Relaxed structures from a DFT study of a vacancy of Mo beside an adatom of H in free-standing monolayer 2H-MoTe2

They can include metastable forms and reference structures, such as a clean host or a free molecule. Learned potentials proposed many of the starting structures, and made any amorphous part.

A slab (HMo35Te72, charge -1), relaxed in r2SCAN+rVV10:
108
Lattice="21.2375 0 0 -10.6187 18.3922 0 0 0 20" pbc="T T F"
Te 3.625 2.096 7.503
Te -1.726 5.109 7.532
Te 1.795 5.143 7.549
Te 7.121 2.045 7.576
Te 10.648 2.037 7.573
Te 14.196 2.011 7.59
Te 17.787 1.956 7.646
Te 5.334 5.139 7.581
Te 8.879 5.117 7.574
Te 12.423 5.098 7.59
Te 15.972 5.072 7.588
Te -3.54 8.162 7.596
Te -0.002 8.178 7.585
Te 3.54 8.188 7.569
Te 7.093 8.188 7.586
Te 10.636 8.179 7.589
Te 14.17 8.168 7.586
Te -1.796 11.243 7.578
Te 1.744 11.237 7.582
Te 5.286 11.225 7.579
Te 8.848 11.248 7.622
Te -5.336 11.257 7.59
Te 12.383 11.254 7.618
Te -3.589 14.322 7.6
Te -0.03 14.296 7.575
Te 3.512 14.28 7.604
Te 7.046 14.276 7.615
Te 10.578 14.301 7.612
Te -7.165 14.376 7.605
Te 5.244 17.306 7.558
Te -5.338 17.395 7.553
Te -1.781 17.365 7.567
Te 1.748 17.351 7.586
Te 0.137 2.014 7.678
Te 8.846 17.31 7.821
Te -9.056 17.565 7.755
Mo 3.61 0.138 9.355
Mo 12.42 3.042 9.374
Mo 15.966 3.032 9.379
Mo -1.658 3.14 9.363
Mo 1.968 3.133 9.352
Mo 5.348 3.079 9.356
Mo 8.89 3.072 9.365
Mo -3.488 6.095 9.375
Mo 0.003 6.12 9.366
Mo 7.111 6.142 9.369
Mo 10.645 6.13 9.375
Mo 14.201 6.12 9.377
Mo 3.541 6.165 9.368
Mo -1.773 9.204 9.375
Mo 1.771 9.198 9.373
Mo 5.299 9.192 9.378
Mo 8.863 9.189 9.388
Mo 12.404 9.185 9.388
Mo 15.923 9.201 9.381
Mo 3.514 12.231 9.385
Mo 7.019 12.227 9.398
Mo -7.083 12.299 9.393
Mo -3.561 12.26 9.378
Mo -0.029 12.259 9.376
Mo 10.622 12.276 9.421
Mo -1.786 15.333 9.371
Mo 1.729 15.306 9.381
Mo 5.266 15.31 9.409
Mo 12.281 15.329 9.42
Mo -5.369 15.379 9.376
Mo 6.933 18.244 9.407
Mo -3.541 18.38 9.362
Mo -0.017 18.388 9.37
Mo 3.523 18.351 9.386
Mo 8.812 15.132 9.477
Te 0.125 1.929 11.001
Te -9.004 17.602 10.988
Te 7.114 2.047 11.145
Te 17.794 1.988 11.115
Te 5.332 5.128 11.147
Te -3.582 14.327 11.15
Te 10.64 2.038 11.165
Te 14.189 2.021 11.169
Te 3.626 2.099 11.202
Te -1.718 5.105 11.205
Te 1.792 5.125 11.176
Te 8.873 5.109 11.164
Te 12.421 5.096 11.159
Te 15.971 5.076 11.165
Te -3.534 8.158 11.158
Te 0 8.17 11.157
Te 3.534 8.177 11.176
Te 7.084 8.172 11.17
Te 10.635 8.165 11.179
Te 14.177 8.159 11.178
Te -1.793 11.24 11.174
Te 1.736 11.229 11.174
Te 5.268 11.204 11.193
Te 8.833 11.226 11.181
Te 12.407 11.233 11.183
Te -5.322 11.251 11.178
Te 6.989 14.212 11.233
Te -0.04 14.296 11.175
Te 3.485 14.271 11.179
Te -7.127 14.372 11.187
Te 5.209 17.317 11.243
Te 8.773 17.267 11.189
Te -5.339 17.412 11.175
Te -1.789 17.371 11.166
Te 1.73 17.354 11.17
Te 10.624 14.272 11.277
H 7.825 16.736 12.497

A slab (HMo35Te72, charge -1, net moment 4 μB), relaxed in r2SCAN+rVV10:
108
Lattice="21.2375 0 0 -10.6187 18.3922 0 0 0 20" pbc="T T F"
Te 3.542 2.045 7.538
Te 7.088 2.037 7.55
Te -1.766 5.115 7.544
Te 5.308 5.119 7.55
Te 1.77 5.154 7.513
Te 3.538 8.188 7.549
Te -7.073 14.306 7.546
Te -5.27 17.348 7.514
Te -1.758 17.362 7.55
Te 0.024 2.048 7.611
Te 10.627 2.042 7.558
Te 14.171 2.029 7.587
Te 17.718 2.003 7.615
Te 8.854 5.112 7.557
Te 12.397 5.106 7.567
Te 15.94 5.095 7.58
Te -3.543 8.175 7.56
Te -0.006 8.18 7.563
Te 7.082 8.183 7.559
Te 10.62 8.183 7.567
Te 14.157 8.175 7.566
Te -5.311 11.238 7.561
Te -1.771 11.239 7.555
Te 1.764 11.243 7.556
Te 5.299 11.238 7.565
Te 8.842 11.258 7.588
Te 12.382 11.258 7.581
Te -3.538 14.298 7.563
Te 0 14.298 7.557
Te 3.537 14.303 7.591
Te 7.053 14.301 7.58
Te 10.594 14.343 7.614
Te 5.292 17.35 7.579
Te -8.833 17.39 7.612
Te 1.764 17.362 7.565
Te 8.935 17.42 7.866
Mo 5.316 3.069 9.331
Mo 8.854 3.063 9.346
Mo 1.816 3.163 9.326
Mo 0.005 6.128 9.348
Mo 7.079 6.136 9.346
Mo 3.531 6.151 9.34
Mo 1.77 9.205 9.349
Mo -5.309 15.333 9.349
Mo -1.763 15.323 9.35
Mo -6.973 18.383 9.326
Mo -3.526 18.375 9.341
Mo -1.779 3.132 9.374
Mo 12.388 3.061 9.362
Mo 15.936 3.059 9.382
Mo -3.525 6.144 9.361
Mo 10.622 6.133 9.355
Mo 14.163 6.133 9.361
Mo -5.309 9.197 9.358
Mo -1.777 9.204 9.353
Mo 5.304 9.193 9.353
Mo 8.845 9.197 9.362
Mo 12.392 9.2 9.361
Mo 3.525 12.244 9.365
Mo -7.061 12.268 9.362
Mo -3.537 12.251 9.353
Mo -0.005 12.258 9.354
Mo 7.042 12.253 9.377
Mo 10.616 12.273 9.383
Mo 8.761 15.224 9.44
Mo -8.799 15.287 9.376
Mo 1.748 15.323 9.365
Mo 5.3 15.322 9.397
Mo -0.005 18.389 9.354
Mo 3.514 18.365 9.377
Mo 6.944 18.366 9.44
Te 0.039 2.015 11.05
Te 3.537 2.042 11.114
Te 7.076 2.039 11.129
Te 10.612 2.043 11.148
Te 5.304 5.108 11.128
Te 8.846 5.107 11.139
Te 12.389 5.109 11.15
Te -0.001 8.177 11.136
Te 3.534 8.174 11.145
Te 7.075 8.169 11.148
Te -3.538 14.303 11.137
Te -8.854 17.419 11.051
Te -1.772 17.365 11.145
Te 14.151 2.038 11.16
Te 17.719 2.058 11.182
Te -1.754 5.137 11.176
Te 1.774 5.135 11.162
Te 15.937 5.116 11.156
Te -3.538 8.181 11.154
Te 10.619 8.175 11.15
Te 14.16 8.176 11.154
Te -5.303 11.238 11.155
Te -1.772 11.238 11.151
Te 1.754 11.232 11.155
Te 5.284 11.214 11.164
Te 8.84 11.237 11.16
Te 12.399 11.244 11.156
Te 7.011 14.241 11.226
Te -7.048 14.306 11.176
Te -0.015 14.295 11.155
Te 3.507 14.286 11.161
Te 10.641 14.316 11.184
Te 5.219 17.344 11.227
Te 8.796 17.34 11.201
Te -5.285 17.362 11.163
Te 1.736 17.361 11.164
H 7.829 16.78 12.487

A slab (HMo35Te72, charge -1, net moment 2 μB), relaxed in HSE06:
108
Lattice="21.0747 0 0 -10.5374 18.2512 0 0 0 20" pbc="T T F"
Te 3.548 2.056 7.536
Te -1.739 5.082 7.533
Te 1.767 5.153 7.493
Te 6.933 14.144 7.54
Te -6.997 14.197 7.491
Te -5.226 17.21 7.491
Te -1.744 17.229 7.544
Te 7.044 2.022 7.554
Te 10.554 2.027 7.553
Te 14.069 2.004 7.582
Te 17.6 1.971 7.619
Te 15.824 5.049 7.58
Te 5.274 5.099 7.558
Te 8.791 5.077 7.559
Te 12.306 5.066 7.566
Te -3.518 8.106 7.564
Te -0.009 8.123 7.568
Te 3.51 8.133 7.553
Te 7.03 8.126 7.561
Te 10.54 8.128 7.578
Te 14.047 8.109 7.559
Te -5.281 11.15 7.573
Te -1.767 11.149 7.551
Te 5.241 11.139 7.576
Te 1.736 11.151 7.558
Te 8.763 11.174 7.592
Te 12.284 11.181 7.586
Te -3.514 14.189 7.569
Te -0.012 14.18 7.553
Te 3.481 14.177 7.59
Te 1.739 17.222 7.561
Te 5.227 17.187 7.575
Te 0.082 2.026 7.674
Te 10.497 14.252 7.671
Te -8.845 17.315 7.723
Te 8.813 17.202 7.874
Mo 3.687 0.013 9.319
Mo 10.53 -0.002 9.342
Mo 8.801 3.04 9.337
Mo 5.297 3.065 9.326
Mo 1.843 3.209 9.317
Mo 0.007 6.083 9.342
Mo 3.496 6.119 9.34
Mo 7.034 6.101 9.343
Mo 10.547 6.085 9.348
Mo -1.771 9.136 9.348
Mo 1.753 9.135 9.348
Mo -3.51 12.153 9.346
Mo -0.02 12.158 9.349
Mo -5.287 15.214 9.339
Mo -1.748 15.21 9.34
Mo -3.502 18.219 9.33
Mo 12.303 3.033 9.35
Mo 15.82 3.025 9.368
Mo -1.731 3.116 9.354
Mo -3.484 6.081 9.352
Mo 14.059 6.087 9.352
Mo 5.26 9.113 9.354
Mo 8.769 9.134 9.361
Mo 12.312 9.134 9.357
Mo 15.797 9.113 9.351
Mo 3.475 12.141 9.363
Mo -7.016 12.209 9.357
Mo 6.968 12.152 9.379
Mo 10.524 12.154 9.382
Mo -8.626 15.135 9.366
Mo 8.546 15.053 9.432
Mo 1.715 15.198 9.357
Mo 5.229 15.167 9.393
Mo 3.476 18.214 9.366
Mo 6.857 18.192 9.432
Te 0.082 1.949 10.947
Te -8.849 17.357 10.897
Te 7.034 2.021 11.106
Te 10.54 2.027 11.131
Te 14.05 2.014 11.14
Te 17.601 2.032 11.15
Te 3.542 2.055 11.104
Te 5.271 5.084 11.115
Te 8.786 5.068 11.125
Te 12.302 5.066 11.133
Te 15.821 5.066 11.134
Te -3.514 8.109 11.136
Te -0.008 8.116 11.123
Te 3.503 8.118 11.142
Te 7.023 8.108 11.144
Te 10.543 8.116 11.132
Te 14.052 8.107 11.147
Te -5.271 11.15 11.13
Te -1.769 11.15 11.144
Te 1.722 11.142 11.149
Te 12.305 11.167 11.145
Te -3.513 14.196 11.113
Te -0.029 14.181 11.143
Te 10.543 14.234 11.116
Te -1.757 17.234 11.129
Te 1.711 17.224 11.147
Te -1.728 5.09 11.166
Te 1.765 5.123 11.175
Te 5.224 11.116 11.154
Te 8.762 11.151 11.158
Te -6.967 14.197 11.217
Te 3.447 14.164 11.153
Te -5.231 17.223 11.165
Te 5.151 17.189 11.215
Te 8.68 17.154 11.169
Te 6.891 14.093 11.261
H 7.765 16.659 12.509

A slab (HMo35Te72, charge -1, net moment 4 μB), relaxed in HSE06:
108
Lattice="21.0747 0 0 -10.5374 18.2512 0 0 0 20" pbc="T T F"
Te 3.521 2.033 7.542
Te -1.75 5.078 7.548
Te 1.759 5.113 7.522
Te -7.015 14.198 7.549
Te -5.229 17.218 7.522
Te 0.027 2.029 7.623
Te 7.037 2.023 7.557
Te 10.548 2.027 7.565
Te 14.064 2.012 7.595
Te 17.585 1.988 7.627
Te 5.27 5.083 7.557
Te 8.789 5.074 7.563
Te 12.303 5.067 7.573
Te 15.82 5.057 7.586
Te -3.514 8.114 7.565
Te -0.004 8.117 7.568
Te 3.512 8.127 7.555
Te 7.03 8.121 7.565
Te 10.54 8.121 7.573
Te 14.05 8.112 7.57
Te -5.268 11.152 7.565
Te -1.756 11.154 7.56
Te 1.75 11.157 7.562
Te 5.258 11.152 7.571
Te 8.774 11.174 7.595
Te 12.289 11.172 7.586
Te -3.51 14.19 7.569
Te 0 14.189 7.562
Te 3.509 14.194 7.599
Te 6.995 14.19 7.584
Te 10.514 14.235 7.626
Te -1.743 17.23 7.555
Te 1.749 17.229 7.571
Te 5.248 17.214 7.583
Te -8.766 17.26 7.623
Te 8.853 17.279 7.868
Mo 3.62 0 9.326
Mo 5.277 3.047 9.331
Mo 8.789 3.042 9.345
Mo 1.81 3.135 9.326
Mo 0.005 6.081 9.346
Mo 3.506 6.107 9.34
Mo 7.028 6.09 9.345
Mo 1.758 9.134 9.348
Mo -5.268 15.215 9.347
Mo -1.748 15.207 9.348
Mo -3.496 18.234 9.34
Mo 12.294 3.038 9.361
Mo 15.813 3.037 9.382
Mo -1.761 3.115 9.375
Mo -3.495 6.099 9.359
Mo 10.542 6.087 9.353
Mo 14.056 6.087 9.359
Mo -5.267 9.127 9.355
Mo -1.762 9.134 9.35
Mo 5.264 9.123 9.353
Mo 8.779 9.128 9.361
Mo 12.299 9.129 9.359
Mo 3.497 12.149 9.364
Mo -7.003 12.175 9.359
Mo -3.508 12.158 9.351
Mo -0.005 12.165 9.352
Mo 6.985 12.158 9.378
Mo 10.537 12.177 9.382
Mo 8.684 15.099 9.443
Mo -8.722 15.17 9.376
Mo 1.732 15.206 9.364
Mo 5.257 15.203 9.398
Mo -0.005 18.249 9.353
Mo 3.485 18.222 9.378
Mo 6.879 18.222 9.442
Te 0.038 2.005 11.045
Te -8.781 17.281 11.047
Te 3.516 2.03 11.11
Te 7.025 2.025 11.12
Te 10.532 2.028 11.139
Te 5.265 5.071 11.12
Te 8.781 5.07 11.131
Te 12.297 5.072 11.141
Te 15.817 5.08 11.146
Te -3.51 8.121 11.144
Te 0 8.115 11.127
Te 3.507 8.113 11.138
Te 7.022 8.107 11.139
Te 10.54 8.113 11.141
Te 14.054 8.114 11.144
Te 1.74 11.145 11.147
Te -5.26 11.152 11.145
Te -1.758 11.153 11.142
Te 12.308 11.158 11.146
Te -3.51 14.194 11.128
Te -0.016 14.185 11.147
Te -1.757 17.232 11.138
Te 14.043 2.022 11.152
Te 17.585 2.047 11.171
Te -1.738 5.103 11.17
Te 1.762 5.095 11.153
Te 5.242 11.127 11.157
Te 8.772 11.151 11.152
Te 6.952 14.128 11.224
Te -6.988 14.195 11.169
Te 3.478 14.175 11.153
Te 10.565 14.205 11.173
Te -5.244 17.23 11.153
Te 1.72 17.228 11.157
Te 5.174 17.207 11.225
Te 8.721 17.203 11.191
H 7.762 16.647 12.478

A slab (HMo35Te72, charge -1), relaxed in HSE06:
108
Lattice="21.0747 0 0 -10.5374 18.2512 0 0 0 20" pbc="T T F"
Te 3.605 2.085 7.514
Te -1.709 5.063 7.54
Te 7.07 2.031 7.585
Te 10.567 2.022 7.579
Te 14.087 1.994 7.596
Te 15.85 5.033 7.591
Te 1.784 5.101 7.56
Te 5.297 5.103 7.588
Te 8.814 5.079 7.581
Te 12.33 5.059 7.598
Te -3.514 8.098 7.606
Te -0.004 8.113 7.592
Te 3.511 8.126 7.577
Te 7.039 8.127 7.595
Te 10.555 8.117 7.595
Te 14.062 8.105 7.592
Te 5.241 11.137 7.587
Te -5.3 11.173 7.598
Te -1.787 11.157 7.586
Te 1.727 11.15 7.591
Te 8.777 11.163 7.632
Te 12.288 11.166 7.624
Te -3.57 14.216 7.611
Te -0.036 14.186 7.583
Te 3.479 14.169 7.611
Te 6.986 14.163 7.625
Te 10.492 14.192 7.619
Te -7.123 14.273 7.618
Te -1.772 17.232 7.575
Te 1.728 17.216 7.594
Te 5.196 17.171 7.563
Te -5.305 17.269 7.564
Te 17.651 1.941 7.655
Te 0.148 1.977 7.686
Te 8.761 17.166 7.824
Te -9.001 17.447 7.757
Mo 3.576 0.15 9.36
Mo 12.325 3.017 9.373
Mo 15.841 3.013 9.377
Mo -1.628 3.105 9.361
Mo 1.958 3.101 9.356
Mo 5.314 3.062 9.358
Mo 8.827 3.05 9.365
Mo -3.462 6.042 9.374
Mo 0.003 6.073 9.367
Mo 3.519 6.12 9.368
Mo 7.059 6.096 9.37
Mo 10.565 6.085 9.375
Mo 14.096 6.073 9.376
Mo -1.759 9.133 9.375
Mo 1.755 9.125 9.374
Mo 5.256 9.122 9.379
Mo 8.797 9.118 9.389
Mo 12.309 9.112 9.388
Mo 15.796 9.132 9.381
Mo 3.484 12.136 9.386
Mo 6.958 12.13 9.4
Mo -7.035 12.206 9.395
Mo -3.54 12.167 9.379
Mo -0.035 12.166 9.376
Mo 10.542 12.181 9.421
Mo -1.776 15.217 9.372
Mo 1.71 15.186 9.381
Mo 5.218 15.192 9.409
Mo 12.168 15.226 9.42
Mo -5.339 15.269 9.379
Mo 6.875 18.101 9.403
Mo -3.517 18.24 9.364
Mo -0.022 18.248 9.37
Mo 3.491 18.209 9.385
Mo 8.741 15.01 9.479
Te 0.138 1.902 11
Te -8.947 17.487 11
Te 7.064 2.033 11.138
Te 17.658 1.972 11.1
Te 5.295 5.093 11.142
Te -3.507 8.092 11.147
Te -3.563 14.22 11.141
Te 10.56 2.023 11.159
Te 14.08 2.005 11.161
Te 3.608 2.09 11.2
Te 15.85 5.035 11.159
Te -1.702 5.056 11.196
Te 1.782 5.086 11.168
Te 8.809 5.071 11.158
Te 12.328 5.056 11.15
Te -0.002 8.105 11.151
Te 3.506 8.115 11.17
Te 7.03 8.111 11.162
Te 10.555 8.102 11.173
Te 14.069 8.095 11.171
Te 1.718 11.142 11.166
Te 5.222 11.116 11.189
Te 8.764 11.14 11.173
Te 12.311 11.144 11.178
Te -5.285 11.166 11.172
Te -1.784 11.154 11.167
Te 6.928 14.101 11.227
Te -0.045 14.186 11.169
Te 3.453 14.161 11.173
Te -7.086 14.269 11.178
Te 8.694 17.13 11.181
Te -1.778 17.238 11.161
Te 1.712 17.22 11.162
Te 5.164 17.184 11.234
Te -5.304 17.285 11.171
Te 10.54 14.16 11.269
H 7.741 16.614 12.486

A slab (HMo35Te72, charge -1), relaxed in HSE06:
108
Lattice="21.0747 0 0 -10.5374 18.2512 0 0 0 20" pbc="T T F"
Te 1.771 5.152 7.507
Te -7.018 14.214 7.527
Te -5.22 17.214 7.491
Te 7.048 2.021 7.576
Te 10.556 2.027 7.571
Te 14.07 2.003 7.603
Te 17.601 1.965 7.646
Te 3.554 2.07 7.563
Te 15.832 5.043 7.596
Te -1.724 5.062 7.551
Te 5.28 5.105 7.569
Te 8.795 5.076 7.577
Te 12.313 5.063 7.588
Te -3.515 8.099 7.587
Te -0.008 8.122 7.582
Te 3.511 8.135 7.57
Te 7.033 8.127 7.575
Te 10.545 8.124 7.588
Te 14.053 8.106 7.577
Te 5.24 11.141 7.583
Te -5.282 11.152 7.583
Te -1.769 11.151 7.569
Te 1.734 11.155 7.575
Te 8.764 11.169 7.603
Te 12.288 11.178 7.602
Te -3.524 14.193 7.594
Te -0.015 14.183 7.57
Te 3.481 14.179 7.606
Te 6.946 14.152 7.579
Te 10.491 14.23 7.641
Te -1.746 17.231 7.566
Te 1.736 17.222 7.585
Te 5.211 17.189 7.581
Te 0.112 1.951 7.711
Te -8.827 17.35 7.75
Te 8.789 17.22 7.885
Mo 3.724 0.018 9.338
Mo 5.308 3.08 9.343
Mo 1.832 3.216 9.338
Mo 10.527 0.003 9.364
Mo 8.807 3.038 9.356
Mo 12.304 3.029 9.371
Mo 15.818 3.026 9.389
Mo -1.71 3.099 9.377
Mo -3.476 6.066 9.37
Mo 0.02 6.086 9.36
Mo 3.502 6.118 9.355
Mo 7.036 6.104 9.358
Mo 10.551 6.087 9.365
Mo 14.071 6.084 9.37
Mo -1.765 9.135 9.364
Mo 1.752 9.137 9.363
Mo 5.264 9.121 9.367
Mo 8.778 9.131 9.373
Mo 12.31 9.128 9.371
Mo 15.797 9.118 9.367
Mo -3.517 12.149 9.363
Mo 3.481 12.142 9.377
Mo 6.966 12.145 9.389
Mo -7.013 12.21 9.37
Mo -0.022 12.163 9.366
Mo 10.523 12.166 9.389
Mo -8.699 15.147 9.372
Mo 8.612 15.07 9.444
Mo -5.3 15.239 9.356
Mo -1.748 15.211 9.36
Mo 1.715 15.194 9.376
Mo 5.225 15.181 9.409
Mo -3.51 18.215 9.351
Mo 3.479 18.212 9.387
Mo 6.848 18.17 9.445
Te -8.859 17.393 10.913
Te 0.119 1.912 10.971
Te 7.037 2.022 11.124
Te 3.551 2.068 11.113
Te 5.277 5.092 11.135
Te 8.789 5.07 11.141
Te 12.307 5.067 11.148
Te -3.511 8.103 11.148
Te -0.005 8.118 11.141
Te -3.526 14.199 11.124
Te -1.76 17.234 11.149
Te 10.542 2.028 11.155
Te 14.052 2.013 11.162
Te 17.604 2.018 11.162
Te -1.713 5.077 11.185
Te 1.771 5.129 11.195
Te 15.829 5.063 11.156
Te 3.506 8.121 11.153
Te 7.027 8.113 11.156
Te 10.546 8.116 11.15
Te 14.056 8.107 11.162
Te 1.724 11.144 11.162
Te 5.227 11.119 11.172
Te 8.765 11.15 11.164
Te -5.275 11.153 11.151
Te -1.771 11.15 11.159
Te 12.304 11.166 11.151
Te 6.911 14.1 11.246
Te -6.999 14.221 11.205
Te -0.031 14.181 11.164
Te 3.452 14.163 11.169
Te 10.541 14.209 11.16
Te -5.232 17.225 11.204
Te 1.709 17.222 11.165
Te 5.146 17.186 11.242
Te 8.681 17.158 11.201
H 7.744 16.626 12.509

A slab (HMo35Te72, charge -2, net moment 1 μB), relaxed in r2SCAN+rVV10:
108
Lattice="21.2375 0 0 -10.6187 18.3922 0 0 0 20" pbc="T T F"
Te 3.574 2.062 7.536
Te -1.752 5.091 7.545
Te 1.767 5.162 7.492
Te -7.037 14.309 7.496
Te 6.995 14.273 7.545
Te -5.247 17.337 7.497
Te 7.099 2.031 7.559
Te 10.633 2.041 7.568
Te 14.169 2.023 7.602
Te 17.7 1.997 7.614
Te 5.305 5.134 7.567
Te 8.856 5.117 7.566
Te 12.4 5.109 7.576
Te 15.949 5.093 7.605
Te -3.542 8.166 7.571
Te -0.01 8.167 7.587
Te 3.533 8.19 7.556
Te 7.082 8.192 7.563
Te 10.621 8.197 7.584
Te 14.157 8.179 7.571
Te -5.314 11.237 7.579
Te -1.774 11.23 7.559
Te 1.752 11.235 7.561
Te 5.284 11.232 7.58
Te 8.834 11.274 7.59
Te 12.38 11.281 7.585
Te -3.529 14.293 7.571
Te -0.006 14.286 7.564
Te 3.511 14.293 7.597
Te 5.27 17.337 7.595
Te -1.751 17.357 7.553
Te 1.751 17.352 7.566
Te 10.582 14.393 7.655
Te -8.86 17.46 7.716
Te 0.064 1.937 7.771
Te 8.86 17.377 7.857
Mo 3.732 0.011 9.323
Mo 5.333 3.075 9.334
Mo 1.882 3.228 9.332
Mo 3.501 6.162 9.349
Mo -5.309 15.327 9.348
Mo -3.518 18.352 9.344
Mo 15.936 3.047 9.396
Mo 8.861 3.065 9.351
Mo 12.389 3.065 9.37
Mo 19.409 3.133 9.384
Mo -3.496 6.14 9.374
Mo 0.014 6.099 9.359
Mo 10.625 6.137 9.361
Mo 14.16 6.143 9.371
Mo 7.086 6.153 9.352
Mo -1.788 9.204 9.364
Mo 1.773 9.207 9.36
Mo 5.299 9.186 9.362
Mo 8.835 9.216 9.368
Mo 12.403 9.22 9.367
Mo 15.928 9.187 9.366
Mo -3.529 12.248 9.359
Mo -0.013 12.246 9.363
Mo 3.502 12.239 9.374
Mo -7.066 12.307 9.364
Mo 7.028 12.262 9.384
Mo 10.608 12.277 9.38
Mo 8.63 15.213 9.427
Mo -8.692 15.277 9.354
Mo -1.757 15.321 9.356
Mo 1.731 15.318 9.373
Mo 5.276 15.291 9.404
Mo 3.486 18.347 9.384
Mo -0.005 18.382 9.361
Mo 6.904 18.385 9.452
Te 0.083 1.891 10.895
Te -8.9 17.5 10.926
Te 7.084 2.033 11.126
Te 3.573 2.055 11.119
Te 5.302 5.118 11.122
Te 8.847 5.111 11.143
Te -0.004 8.165 11.134
Te 10.621 8.191 11.147
Te -5.311 11.243 11.148
Te -3.535 14.302 11.137
Te 10.63 14.38 11.117
Te 10.614 2.041 11.151
Te 14.145 2.028 11.165
Te 17.701 2.053 11.212
Te -1.738 5.111 11.199
Te 1.775 5.138 11.201
Te 12.391 5.113 11.158
Te 15.944 5.117 11.154
Te -3.538 8.175 11.166
Te 3.53 8.175 11.157
Te 7.077 8.178 11.157
Te 14.158 8.184 11.165
Te -1.777 11.233 11.165
Te 1.742 11.225 11.169
Te 5.272 11.21 11.165
Te 8.838 11.257 11.165
Te 12.394 11.274 11.156
Te -7.028 14.323 11.215
Te -0.023 14.285 11.163
Te 3.483 14.277 11.171
Te 5.193 17.331 11.227
Te 8.755 17.331 11.169
Te -5.27 17.351 11.181
Te -1.769 17.36 11.154
Te 1.721 17.352 11.178
Te 6.967 14.225 11.264
H 7.826 16.816 12.508

A slab (HMo35Te72, charge -2, net moment 1 μB), relaxed in r2SCAN+rVV10:
108
Lattice="21.2375 0 0 -10.6187 18.3922 0 0 0 20" pbc="T T F"
Te 7.087 2.034 7.547
Te 3.552 2.058 7.531
Te -1.752 5.125 7.527
Te 5.31 5.133 7.547
Te 1.782 5.18 7.496
Te 3.538 8.201 7.544
Te -1.777 11.241 7.549
Te -7.084 14.321 7.536
Te -5.291 17.349 7.509
Te -1.766 17.361 7.542
Te 10.633 2.039 7.55
Te 14.187 2.018 7.577
Te 17.751 1.977 7.615
Te 0.07 2.06 7.596
Te 8.858 5.113 7.554
Te 12.406 5.102 7.565
Te 15.955 5.087 7.572
Te -3.54 8.174 7.56
Te -0.004 8.19 7.558
Te 7.084 8.189 7.56
Te 10.623 8.188 7.574
Te 14.161 8.174 7.564
Te -5.319 11.243 7.567
Te 1.756 11.245 7.553
Te 5.291 11.235 7.569
Te 8.84 11.264 7.599
Te 12.378 11.266 7.589
Te -3.547 14.301 7.565
Te -0.009 14.296 7.55
Te 3.524 14.293 7.587
Te 7.026 14.275 7.566
Te 5.289 17.324 7.568
Te -8.894 17.424 7.636
Te 1.76 17.356 7.558
Te 10.591 14.352 7.657
Te 8.954 17.367 7.89
Mo 3.655 0.015 9.322
Mo -1.723 3.137 9.345
Mo 5.323 3.082 9.323
Mo 8.862 3.061 9.338
Mo 1.832 3.204 9.315
Mo 0.013 6.141 9.339
Mo 7.085 6.141 9.342
Mo 3.528 6.174 9.336
Mo -1.776 9.209 9.349
Mo 1.769 9.212 9.347
Mo -5.322 15.331 9.349
Mo -1.764 15.325 9.343
Mo -3.533 18.364 9.334
Mo -0.007 18.386 9.344
Mo 12.4 3.051 9.351
Mo 15.953 3.05 9.366
Mo -3.512 6.135 9.354
Mo 10.628 6.129 9.351
Mo 14.177 6.128 9.355
Mo -5.309 9.193 9.356
Mo 5.3 9.193 9.355
Mo 8.842 9.2 9.367
Mo 12.401 9.2 9.364
Mo 3.512 12.24 9.365
Mo 7.024 12.25 9.385
Mo -7.065 12.284 9.367
Mo -3.536 12.252 9.351
Mo -0.014 12.259 9.35
Mo 10.614 12.262 9.398
Mo 8.689 15.195 9.449
Mo -8.762 15.286 9.398
Mo 1.738 15.317 9.359
Mo 5.283 15.298 9.398
Mo 6.944 18.319 9.432
Mo 3.518 18.353 9.366
Te 0.091 1.973 11.022
Te 7.075 2.038 11.115
Te 10.619 2.04 11.137
Te 14.171 2.029 11.145
Te 17.759 2.04 11.144
Te 3.546 2.061 11.105
Te 5.304 5.116 11.119
Te 8.85 5.103 11.132
Te 12.401 5.101 11.139
Te 15.953 5.1 11.145
Te -3.533 8.174 11.146
Te -0.002 8.18 11.131
Te 3.529 8.183 11.147
Te 7.074 8.168 11.148
Te 10.624 8.173 11.147
Te -5.304 11.238 11.149
Te -3.541 14.307 11.13
Te -8.871 17.437 11.066
Te -1.777 17.367 11.137
Te -1.734 5.122 11.166
Te 1.781 5.152 11.164
Te 14.168 8.168 11.152
Te -1.777 11.239 11.15
Te 1.742 11.233 11.155
Te 5.269 11.208 11.167
Te 8.831 11.236 11.168
Te 12.403 11.246 11.162
Te -7.038 14.308 11.202
Te -0.023 14.296 11.151
Te 3.488 14.28 11.161
Te 10.63 14.327 11.175
Te 5.213 17.329 11.223
Te 8.79 17.31 11.2
Te -5.3 17.367 11.16
Te 1.733 17.36 11.152
Te 6.974 14.22 11.253
H 7.826 16.78 12.504
